Relaxed structures from a DFT study of O on P's site next to a vacancy of In in InP (F-43m)

They can include metastable forms and reference structures, such as a clean host or a free molecule. Learned potentials proposed many of the starting structures, and made any amorphous part.

A periodic cell (In127OP127, charge -2), relaxed in DD-r2SCAN (10.3% exact exchange):
255
Lattice="-11.784 11.784 11.784 11.784 -11.784 11.784 11.784 11.784 -11.784" pbc="T T T"
P 13.251 7.364 -7.366
P 10.304 10.307 -7.364
In 8.81 8.81 -5.92
In 14.724 8.839 -5.891
In 11.776 11.78 -5.891
In 8.814 14.704 -5.893
P 7.347 4.433 -4.435
P 13.25 4.406 -4.407
P 10.304 7.366 -4.423
P 16.201 7.364 -4.418
P 7.347 10.293 -4.437
P 10.304 13.253 -4.416
In 8.822 5.885 -2.961
In 5.823 8.809 -3.027
In 11.776 8.839 -2.951
In 8.819 11.77 -2.96
In 5.89 14.716 -2.956
In 11.784 2.92 -2.922
In 14.727 5.888 -2.944
In 2.95 17.679 -2.944
P 7.367 1.471 -1.473
P 19.151 1.474 -1.475
P 4.416 4.422 -1.489
P 10.306 4.419 -1.474
P 16.205 4.413 -1.475
P 7.328 7.372 -1.512
P 13.255 7.367 -1.473
P 4.414 10.297 -1.49
P 10.304 10.314 -1.478
P 7.364 13.255 -1.475
P 4.425 16.201 -1.475
In 2.948 2.949 -0.014
In 8.848 2.932 0.002
In 14.732 2.932 0.003
In 0.003 5.896 -0.005
In 5.889 5.89 -0.014
In 11.78 5.892 -0.002
In 2.942 8.835 -0.005
In 8.814 8.838 -0.026
In -0.005 11.794 0.01
In 5.89 11.774 -0.014
In 2.947 14.727 -0.003
P 1.466 -1.46 1.46
P 19.131 -1.488 1.487
P 4.421 1.471 1.466
P 10.325 1.456 1.478
P 16.2 1.458 1.475
P 22.09 1.472 1.472
P 1.474 4.418 1.472
P 7.367 4.417 1.466
P 13.258 4.418 1.471
P 19.151 4.413 1.47
P -1.474 7.363 1.475
P 4.42 7.364 1.472
P 10.298 7.372 1.46
P 1.475 10.312 1.475
P 7.366 10.316 1.472
P 4.425 13.255 1.47
P 1.47 16.2 1.47
In 5.897 -2.949 2.95
In 2.943 0.002 2.942
In 14.728 -0.03 2.947
In 20.606 -0.015 2.939
In -0.004 2.945 2.946
In 5.895 2.943 2.945
In 11.787 2.941 2.95
In 17.673 2.932 2.944
In -2.948 5.888 2.949
In 2.947 5.891 2.949
In 8.836 5.895 2.942
In 14.731 5.895 2.945
In 5.893 8.842 2.946
In 11.781 8.848 2.937
In 2.95 11.786 2.949
In 8.853 11.8 2.939
In 5.906 14.733 2.944
In 2.943 17.675 2.945
In -0.01 20.625 2.937
In 8.857 -0.019 2.954
In -0.001 8.839 2.952
In -0.01 14.734 2.952
In 11.898 -3.06 3.146
P 7.373 -4.418 4.42
P 16.13 -1.582 4.392
P 4.417 -1.472 4.417
P 10.327 -1.489 4.44
P 19.112 1.434 4.426
P 1.471 1.473 4.421
P 7.373 1.465 4.418
P 13.256 1.465 4.42
P -1.486 4.406 4.425
P 4.422 4.416 4.421
P 10.31 4.421 4.417
P 16.204 4.418 4.418
P -4.419 7.367 4.421
P 1.474 7.365 4.425
P 7.365 7.367 4.421
P 13.257 7.371 4.418
P -1.478 10.316 4.417
P 4.432 10.324 4.425
P 10.315 10.318 4.42
P 1.471 13.257 4.421
P 7.404 13.294 4.426
P -1.484 16.204 4.42
P 4.42 16.202 4.418
O 12.906 -4.068 4.77
In 11.898 -5.692 5.777
In 14.53 -3.06 5.777
In 5.897 -5.888 5.888
In 8.827 -2.93 5.908
In 17.607 -0.081 5.863
In 5.882 0.01 5.897
In 11.768 0.011 5.908
In 2.94 2.95 5.902
In 14.726 2.941 5.888
In 8.828 2.956 5.897
In -5.89 5.892 5.896
In -0.003 5.883 5.902
In 5.888 5.898 5.902
In 11.782 5.898 5.893
In -2.942 8.839 5.9
In 2.955 8.841 5.901
In 8.842 8.846 5.893
In -5.888 11.803 5.896
In -0.001 11.78 5.9
In 5.918 11.808 5.891
In -2.965 14.727 5.896
In 2.946 14.728 5.896
In -0.01 17.667 5.895
P 10.327 -4.398 7.349
P 16.13 -4.446 7.256
P 13.236 -1.489 7.349
P 1.474 -1.468 7.37
P 7.352 -1.462 7.375
P 4.417 1.48 7.373
P 10.3 1.487 7.375
P 16.198 1.456 7.351
P -4.418 4.419 7.369
P 1.471 4.42 7.376
P 7.358 4.421 7.373
P 13.258 4.421 7.366
P -7.352 7.372 7.377
P -1.469 7.366 7.372
P 4.418 7.367 7.376
P 10.306 7.364 7.37
P -4.415 10.314 7.372
P 1.472 10.307 7.372
P 7.369 10.318 7.368
P -1.476 13.253 7.372
P 4.419 13.256 7.369
In 8.857 -5.884 8.819
In 14.728 -5.89 8.807
In 5.882 -2.941 8.847
In 11.768 -2.93 8.849
In 14.722 -0.019 8.819
In 11.779 2.956 8.847
In 11.783 8.846 8.833
In 8.851 11.803 8.824
In -5.888 14.726 8.817
In 5.906 14.732 8.828
In 2.936 0.019 8.856
In 8.825 0.013 8.851
In -0.004 2.943 8.857
In 5.87 2.968 8.868
In -2.931 5.885 8.854
In 2.948 5.89 8.874
In 8.819 5.902 8.856
In -5.866 8.838 8.862
In 0.028 8.81 8.866
In 5.895 8.842 8.857
In -2.932 11.77 8.857
In 2.953 11.769 8.854
P 10.325 -7.36 10.294
P 7.373 -4.42 10.303
P 13.256 -4.418 10.302
P 4.417 -1.465 10.318
P 10.3 -1.462 10.324
P 1.485 1.495 10.333
P 7.357 1.481 10.319
P 13.258 1.465 10.303
P -1.458 4.433 10.329
P 4.415 4.423 10.342
P 10.303 4.421 10.318
P -4.38 7.372 10.348
P 1.481 7.357 10.345
P 7.343 7.353 10.333
P 13.255 7.367 10.311
P -7.365 10.316 10.31
P -1.455 10.293 10.329
P 4.405 10.296 10.329
P 10.308 10.318 10.306
P 1.466 13.218 10.348
In 11.784 -11.76 11.758
In 8.848 -8.836 11.77
In 5.895 -5.893 11.781
In 2.94 -2.936 11.788
In 8.828 -2.941 11.794
In -0.004 0.019 11.78
In 5.87 0.03 11.806
In -2.926 2.942 11.78
In 8.808 2.968 11.806
In -5.878 5.89 11.787
In 11.774 5.898 11.788
In -8.838 8.842 11.782
In 8.819 8.842 11.78
In -5.878 11.774 11.786
In 5.896 11.763 11.78
In 2.874 3.041 11.879
In 0.115 5.787 11.867
In 5.797 5.964 11.878
In 3.051 8.723 11.867
In -2.865 8.809 11.853
In 0.029 11.703 11.853
P 4.422 -4.416 13.254
P 1.471 -1.462 13.257
P 7.358 -1.465 13.259
P -1.458 1.491 13.271
P 4.415 1.504 13.261
P 10.303 1.48 13.258
P -4.403 4.422 13.259
P 7.334 4.423 13.261
P -1.364 7.338 13.33
P -7.364 7.364 13.255
P 10.3 7.367 13.257
P 1.5 10.202 13.33
P -4.402 10.297 13.262
P 1.659 4.594 13.432
P 4.244 7.179 13.432
In 0.115 3.029 14.625
In 5.809 8.723 14.625
In 5.888 -2.936 14.736
In 2.948 0.036 14.728
In 8.819 0.019 14.74
In -2.916 5.894 14.731
In 8.802 5.89 14.728
In 5.797 3.041 14.801
P 4.244 4.594 16.017
P 4.418 -1.462 16.204
P 1.481 1.507 16.194
P 7.343 1.495 16.191
P -1.364 4.492 16.176
P 7.331 7.357 16.194
In 0.028 0.028 17.647
In -2.865 3.015 17.647
In 3.051 3.029 17.561
In 5.809 5.787 17.561
In 2.955 -2.936 17.679
P 1.5 4.492 19.04
P 1.472 -1.466 19.145
P -1.455 1.491 19.131
P 4.405 1.491 19.133
P -4.402 4.424 19.135
In 0.029 3.015 20.541
In 2.953 0.016 20.607
P 1.466 1.51 22.055

A periodic cell (In127OP127, charge -1, net moment 1 μB), relaxed in r2SCAN:
255
Lattice="-11.8135 11.8135 11.8135 11.8135 -11.8135 11.8135 11.8135 11.8135 -11.8135" pbc="T T T"
P 10.336 13.288 -10.337
P 7.39 7.381 -7.379
P 13.278 7.392 -7.393
P 10.336 10.343 -7.387
In 11.814 5.907 -5.91
In 8.864 8.864 -5.907
In 5.909 11.811 -5.91
P 13.29 4.428 -4.429
P 4.431 7.382 -4.433
P 10.341 7.385 -4.429
P 7.39 10.343 -4.428
In 2.952 5.906 -2.954
In 8.864 5.903 -2.956
In 14.765 5.91 -2.952
In 5.911 8.861 -2.957
In 11.82 8.871 -2.959
In 8.879 11.831 -2.962
In 5.91 14.77 -2.96
In 2.953 17.719 -2.953
P 1.474 1.474 -1.47
P 4.432 4.426 -1.477
P 10.336 4.421 -1.474
P 16.242 4.428 -1.477
P 7.387 7.381 -1.479
P 13.288 7.386 -1.475
P 4.426 10.334 -1.481
P 10.346 10.346 -1.48
P 7.38 13.289 -1.483
P 4.429 16.241 -1.474
P 1.478 19.197 -1.471
In 5.903 0.023 0.027
In 14.767 2.942 -0.002
In 20.667 2.941 -0.002
In 2.953 2.956 0.011
In 8.853 2.952 0.012
In 0.001 5.905 0.01
In 5.907 5.908 0.002
In 11.812 5.905 0.001
In 2.956 8.853 0.002
In 8.873 8.864 -0.012
In 0 11.804 0.01
In 5.904 11.816 -0.01
In 2.95 14.762 0.004
P 16.25 1.434 1.437
P 1.479 -1.462 1.488
P 7.388 -1.471 1.481
P 4.437 1.515 1.517
P 10.339 1.466 1.474
P 1.479 4.432 1.488
P 7.372 4.431 1.493
P 13.287 4.421 1.477
P -1.443 7.391 1.51
P 4.433 7.382 1.48
P 10.332 7.382 1.481
P 1.48 10.322 1.489
P 7.396 10.347 1.458
P -1.476 13.287 1.477
P 4.427 13.281 1.483
P 1.471 16.241 1.48
In 14.768 -0.017 2.94
In 20.666 -0.011 2.938
In 17.72 2.927 2.929
In 14.769 5.903 2.949
In 5.928 8.873 2.932
In 11.826 8.864 2.941
In 8.87 11.82 2.943
In 5.904 14.772 2.949
In -0.023 20.676 2.932
In 5.902 -2.942 2.961
In 2.945 0.031 2.982
In 8.846 0.018 2.967
In -0.001 2.949 2.969
In 5.877 3.023 3.033
In 11.801 2.952 2.96
In -2.943 5.902 2.959
In 2.955 5.908 2.973
In 8.847 5.912 2.967
In 0.065 8.832 3.024
In -2.939 11.803 2.961
In 2.959 11.792 2.966
In 0.001 14.755 2.96
In 2.947 17.723 2.955
P 7.382 -4.426 4.431
P 13.289 -4.43 4.432
P 4.43 -1.461 4.439
P 10.332 -1.471 4.425
P 16.245 -1.482 4.429
P 7.366 1.497 4.447
P 13.288 1.468 4.42
P 19.198 1.471 4.423
P -1.467 4.439 4.435
P 10.321 4.431 4.441
P 16.247 4.414 4.414
P 7.376 7.407 4.437
P 13.292 7.381 4.426
P -1.462 10.318 4.441
P 4.459 10.322 4.435
P 10.355 10.347 4.417
P -4.423 13.285 4.429
P 1.484 13.274 4.438
P 7.393 13.303 4.42
P -1.474 16.241 4.428
P 4.426 16.244 4.432
P 1.495 1.521 4.467
P 4.404 4.512 4.538
P 1.547 7.355 4.53
In 5.903 -5.903 5.91
In 11.811 -5.903 5.908
In 2.945 -2.942 5.905
In 8.852 -2.942 5.911
In 14.76 -2.949 5.908
In 0.001 0.023 5.903
In 5.875 0.039 5.938
In 11.786 0.023 5.91
In -2.938 2.949 5.901
In 14.767 2.949 5.899
In 8.78 3.023 5.936
In 11.811 5.908 5.906
In 17.723 5.897 5.9
In -2.949 8.841 5.912
In 8.881 8.873 5.885
In 0.062 11.741 5.918
In -5.904 11.811 5.904
In 5.924 11.822 5.889
In -2.929 14.741 5.907
In 2.956 14.761 5.912
In -5.901 17.711 5.904
In 2.858 3.071 6.041
In 0.074 5.797 5.991
In 5.805 6.112 6.008
In 3.17 8.737 5.992
O 4.779 7.726 7.034
P 7.381 -7.382 7.387
P 13.287 -7.386 7.384
P 4.428 -4.422 7.385
P 10.331 -4.425 7.385
P 1.478 -1.463 7.382
P 7.374 -1.461 7.383
P 13.274 -1.464 7.379
P -1.456 1.501 7.393
P 4.413 1.527 7.4
P 10.296 1.515 7.376
P 16.242 1.475 7.381
P -4.425 4.428 7.379
P 13.29 4.426 7.381
P 7.275 4.512 7.409
P -7.381 7.382 7.382
P -1.474 7.353 7.358
P 10.333 7.382 7.38
P 1.571 10.234 7.382
P -4.429 10.331 7.381
P 7.378 10.322 7.354
P -1.438 13.247 7.376
P -7.381 13.289 7.384
P 4.431 13.276 7.382
P 10.33 13.281 7.386
P -4.414 16.228 7.379
P 1.625 4.645 7.593
In 5.821 8.737 8.643
In 0.09 3.038 8.787
In 0.022 8.793 8.833
In 11.81 -8.865 8.864
In 8.858 -5.904 8.866
In 5.908 -2.942 8.868
In 11.805 -2.944 8.863
In 2.949 0.035 8.864
In 8.832 0.031 8.868
In 14.762 0.002 8.858
In 11.802 2.956 8.86
In -2.942 5.905 8.865
In 8.84 5.908 8.858
In -5.908 8.865 8.866
In 11.811 8.853 8.857
In -8.859 11.815 8.865
In -2.941 11.797 8.859
In 2.953 11.79 8.86
In 8.847 11.792 8.854
In -5.9 14.762 8.86
In 0.001 14.756 8.859
In 5.901 14.761 8.857
In 5.772 3.071 8.955
P 4.22 4.645 10.188
P 4.431 10.234 10.242
P 10.333 -7.386 10.342
P 7.393 -4.422 10.349
P 13.284 -4.429 10.335
P 4.431 -1.463 10.335
P 10.325 -1.462 10.334
P 1.479 1.511 10.334
P 7.346 1.521 10.318
P 13.283 1.474 10.339
P -1.48 4.403 10.323
P 10.325 4.432 10.335
P -4.432 7.384 10.337
P 7.284 7.355 10.266
P -1.452 10.307 10.321
P 10.324 10.322 10.333
P -4.421 13.282 10.339
P 1.48 13.275 10.333
P 7.375 13.274 10.329
P 1.446 7.348 10.367
P -7.38 10.35 10.352
In 3.026 3.038 11.723
In 5.822 5.797 11.739
In 8.789 8.832 11.748
In 5.909 -5.906 11.813
In 8.881 -2.951 11.836
In 2.959 -2.943 11.807
In 0.02 0.028 11.793
In 5.91 0.023 11.812
In 8.844 2.949 11.814
In -2.951 2.952 11.804
In -0.004 5.849 11.817
In -5.909 5.911 11.816
In 11.803 5.905 11.812
In 2.98 8.793 11.792
In -8.863 8.869 11.822
In -2.948 8.857 11.812
In 5.895 11.741 11.751
In 0.004 11.793 11.809
In 11.803 11.804 11.813
P 7.385 -7.386 13.287
P 4.429 -4.429 13.286
P 1.479 -1.467 13.28
P 7.387 -1.471 13.29
P -1.472 1.481 13.285
P 4.42 1.501 13.269
P -4.431 4.43 13.287
P 1.491 4.403 13.293
P 7.378 4.439 13.28
P -7.385 7.388 13.296
P -1.473 7.375 13.286
P 4.456 7.353 13.287
P 10.303 7.391 13.257
P 1.492 10.307 13.265
P 7.372 10.318 13.275
In 2.961 0.017 14.748
In 5.907 -2.95 14.763
In 5.912 2.949 14.751
In 0.009 2.952 14.764
In -2.955 5.905 14.768
In 2.948 5.905 14.755
In 8.854 5.902 14.756
In 5.901 8.841 14.762
In 0.002 8.857 14.761
P 7.379 -4.432 16.237
P 4.427 -1.471 16.236
P 1.482 1.476 16.246
P -1.474 4.43 16.244
P 4.435 4.428 16.238
In 2.957 -2.952 17.716
In 0.01 0.003 17.722
In -2.949 2.958 17.723
In 2.959 2.957 17.717
P 1.48 -1.48 19.201

A periodic cell (In127OP127, charge -2), relaxed in r2SCAN:
255
Lattice="-11.8135 11.8135 11.8135 11.8135 -11.8135 11.8135 11.8135 11.8135 -11.8135" pbc="T T T"
P 13.284 7.383 -7.384
P 10.33 10.333 -7.383
In 8.831 8.831 -5.936
In 14.761 8.862 -5.905
In 11.805 11.809 -5.906
In 8.836 14.74 -5.908
P 13.284 4.417 -4.418
P 10.33 7.384 -4.434
P 16.241 7.382 -4.429
P 7.365 10.319 -4.448
P 10.33 13.286 -4.427
In 8.844 5.899 -2.969
In 14.763 5.903 -2.951
In 5.838 8.831 -3.035
In 11.805 8.861 -2.958
In 8.841 11.8 -2.967
In 5.904 14.753 -2.963
In 2.957 17.724 -2.951
In 11.814 2.927 -2.929
P 7.386 1.475 -1.477
P 19.199 1.477 -1.479
P 4.427 4.433 -1.493
P 10.332 4.43 -1.478
P 16.246 4.424 -1.479
P 7.346 7.39 -1.517
P 13.288 7.385 -1.477
P 4.425 10.323 -1.494
P 10.33 10.34 -1.481
P 7.383 13.288 -1.479
P 4.437 16.241 -1.479
In 8.87 2.94 0.002
In 14.769 2.94 0.003
In 2.955 2.956 -0.014
In 0.003 5.911 -0.005
In 5.904 5.905 -0.014
In 11.809 5.907 -0.002
In 2.949 8.857 -0.005
In 8.836 8.86 -0.027
In -0.005 11.823 0.01
In 5.904 11.804 -0.014
In 2.954 14.764 -0.003
P 1.47 -1.464 1.463
P 4.433 1.475 1.47
P 10.351 1.459 1.481
P 16.241 1.461 1.479
P 22.145 1.476 1.476
P 1.477 4.429 1.476
P 7.385 4.428 1.47
P 13.291 4.429 1.475
P 19.199 4.424 1.474
P -1.478 7.382 1.479
P 4.431 7.383 1.476
P 10.324 7.39 1.463
P 1.478 10.338 1.479
P 7.384 10.342 1.476
P 4.437 13.288 1.474
P 1.474 16.241 1.474
In 2.95 0.002 2.949
In 20.657 -0.016 2.946
In 8.858 5.91 2.949
In 11.81 8.87 2.944
In 8.876 11.83 2.946
In -0.01 20.677 2.944
In 5.912 -2.957 2.957
In 8.879 -0.019 2.961
In 14.765 -0.031 2.955
In 11.817 2.948 2.957
In 17.717 2.94 2.951
In -0.004 2.952 2.953
In 5.91 2.95 2.952
In -2.956 5.903 2.957
In 2.954 5.906 2.956
In 14.768 5.91 2.952
In -0.001 8.862 2.959
In 5.908 8.864 2.953
In 2.957 11.816 2.957
In -0.01 14.771 2.959
In 5.921 14.77 2.951
In 2.951 17.719 2.952
In 11.927 -3.067 3.153
P 7.392 -4.429 4.431
P 16.171 -1.587 4.402
P 4.428 -1.476 4.428
P 19.16 1.437 4.436
P 1.475 1.476 4.432
P 7.391 1.469 4.429
P 13.289 1.468 4.431
P -1.489 4.417 4.436
P 4.433 4.427 4.433
P 10.336 4.432 4.428
P 16.245 4.429 4.429
P -4.43 7.385 4.432
P 1.477 7.383 4.436
P 7.384 7.386 4.432
P 13.291 7.39 4.429
P -1.482 10.342 4.429
P 4.443 10.35 4.436
P 10.341 10.344 4.431
P 1.475 13.29 4.432
P 7.423 13.327 4.436
P -1.488 16.244 4.431
P 4.431 16.242 4.429
P 10.352 -1.492 4.451
O 12.941 -4.081 4.779
In 11.927 -5.707 5.793
In 14.567 -3.067 5.793
In 5.912 -5.902 5.903
In 8.849 -2.937 5.923
In 17.651 -0.082 5.877
In 5.897 0.01 5.911
In 11.797 0.011 5.923
In 14.763 2.948 5.903
In 2.947 2.957 5.917
In 8.85 2.964 5.911
In -5.905 5.907 5.911
In -0.003 5.897 5.916
In 5.903 5.913 5.917
In 11.812 5.913 5.908
In -2.949 8.861 5.915
In 2.963 8.863 5.916
In 8.865 8.868 5.907
In -5.903 11.833 5.911
In 0 11.809 5.915
In 5.933 11.838 5.906
In -2.973 14.763 5.911
In 2.954 14.765 5.911
In -0.01 17.711 5.91
P 16.171 -4.458 7.273
P 10.352 -4.408 7.368
P 1.478 -1.471 7.389
P 7.37 -1.466 7.394
P 13.269 -1.492 7.368
P 4.428 1.484 7.392
P 10.326 1.491 7.394
P 16.239 1.459 7.369
P -4.429 4.43 7.388
P 1.475 4.431 7.394
P 7.376 4.432 7.392
P 13.292 4.432 7.384
P -7.37 7.39 7.396
P -1.473 7.384 7.39
P 4.429 7.385 7.394
P 10.331 7.382 7.389
P -4.425 10.34 7.39
P 1.476 10.333 7.39
P 7.388 10.344 7.386
P -1.479 13.286 7.39
P 4.431 13.289 7.388
P -4.45 16.258 7.367
In 8.879 -5.899 8.841
In 14.765 -5.905 8.829
In 14.759 -0.019 8.841
In 8.874 11.832 8.846
In -5.903 14.763 8.839
In 5.897 -2.948 8.87
In 11.797 -2.937 8.871
In 2.943 0.019 8.879
In 8.846 0.014 8.874
In -0.004 2.95 8.879
In 5.884 2.976 8.89
In 11.809 2.964 8.87
In -2.938 5.899 8.876
In 2.955 5.905 8.896
In 8.841 5.917 8.879
In 0.029 8.831 8.889
In -5.88 8.86 8.884
In 5.91 8.864 8.879
In 11.813 8.868 8.855
In -2.94 11.8 8.879
In 2.961 11.798 8.876
In 5.92 14.769 8.85
P 10.351 -7.379 10.319
P 7.391 -4.431 10.329
P 13.289 -4.429 10.328
P 4.428 -1.468 10.344
P 7.375 1.486 10.345
P 13.291 1.469 10.329
P 10.328 4.432 10.344
P 13.288 7.386 10.336
P -7.383 10.342 10.336
P 10.334 10.344 10.332
P 10.326 -1.466 10.35
P 1.489 1.5 10.36
P -1.46 4.444 10.356
P 4.425 4.435 10.369
P -4.39 7.39 10.374
P 1.485 7.375 10.372
P 7.36 7.371 10.36
P -1.459 10.319 10.355
P 4.416 10.32 10.356
P 1.47 13.25 10.374
In 11.814 -11.789 11.787
In 8.87 -8.858 11.8
In 5.91 -5.908 11.81
In 2.947 -2.943 11.817
In 8.85 -2.948 11.823
In -0.004 0.019 11.81
In 5.884 0.03 11.836
In -2.933 2.95 11.809
In 8.83 2.976 11.836
In -5.893 5.905 11.816
In 11.803 5.913 11.817
In -8.86 8.864 11.812
In 8.841 8.864 11.81
In -5.893 11.804 11.816
In 5.911 11.793 11.809
In 2.881 3.049 11.909
In 0.117 5.8 11.898
In 5.811 5.979 11.909
In 3.06 8.743 11.898
In -2.872 8.831 11.883
In 0.03 11.732 11.883
P 4.433 -4.427 13.287
P 1.475 -1.466 13.291
P 7.376 -1.468 13.292
P -1.46 1.496 13.304
P 4.425 1.509 13.295
P 10.328 1.484 13.292
P -4.414 4.433 13.293
P 7.351 4.435 13.295
P -7.383 7.383 13.289
P 10.326 7.385 13.291
P -4.413 10.323 13.295
P 7.364 10.32 13.304
P -1.367 7.356 13.362
P 1.505 10.227 13.362
P 1.669 4.611 13.471
P 4.249 7.191 13.471
In 0.117 3.038 14.66
In 5.822 8.743 14.66
In 5.903 -2.943 14.773
In 2.955 0.036 14.765
In 8.841 0.019 14.777
In 5.811 3.049 14.839
In -2.923 5.909 14.768
In 8.824 5.905 14.765
P 4.25 4.611 16.051
P 4.429 -1.466 16.245
P 1.485 1.512 16.235
P 7.36 1.5 16.231
P -1.367 4.502 16.215
P 7.348 7.375 16.235
In 3.06 3.038 17.603
In 5.822 5.8 17.603
In 2.963 -2.944 17.723
In 0.029 0.029 17.691
In -2.872 3.023 17.69
P 1.505 4.502 19.087
P 1.476 -1.47 19.193
P -1.459 1.495 19.179
P 4.416 1.496 19.18
P -4.413 4.435 19.183
In 0.029 3.023 20.592
In 2.961 0.016 20.658
P 1.47 1.514 22.11
